Relaxed crystal structures

Bi2GeO5 (C2/m), relaxed in r2SCAN:
{"group": "C2/m", "cell": {"a": 13.176, "b": 5.351, "c": 6.935, "beta": 112.3}, "sites": [["Bi", "4i", 0.0121, 0, 0.2634], ["Bi", "4i", 0.3429, 0, 0.8963], ["Ge", "4i", 0.3322, 0, 0.3462], ["O", "4g", 0, 0.2472, 0], ["O", "4i", 0.1906, 0, 0.2827], ["O", "4i", 0.412, 0, 0.6101], ["O", "8j", 0.1467, 0.2515, 0.8051]]}

LiV2O5 (Cmcm), relaxed in r2SCAN:
{"group": "Cmcm", "cell": {"a": 3.594, "b": 9.859, "c": 11.213}, "sites": [["Li", "4c", 0, 0.1009, 0.25], ["V", "8f", 0, 0.205, 0.6014], ["O", "4c", 0, 0.716, 0.25], ["O", "8f", 0, 0.0457, 0.6262], ["O", "8f", 0, 0.2399, 0.0722]]}

CdTi2O5 (Cmcm), relaxed in r2SCAN:
{"group": "Cmcm", "cell": {"a": 3.679, "b": 10.209, "c": 10.587}, "sites": [["Cd", "4c", 0, 0.1908, 0.25], ["Ti", "8f", 0, 0.128, 0.5662], ["O", "4c", 0, 0.8147, 0.25], ["O", "8f", 0, 0.0444, 0.1041], ["O", "8f", 0, 0.3162, 0.0529]]}
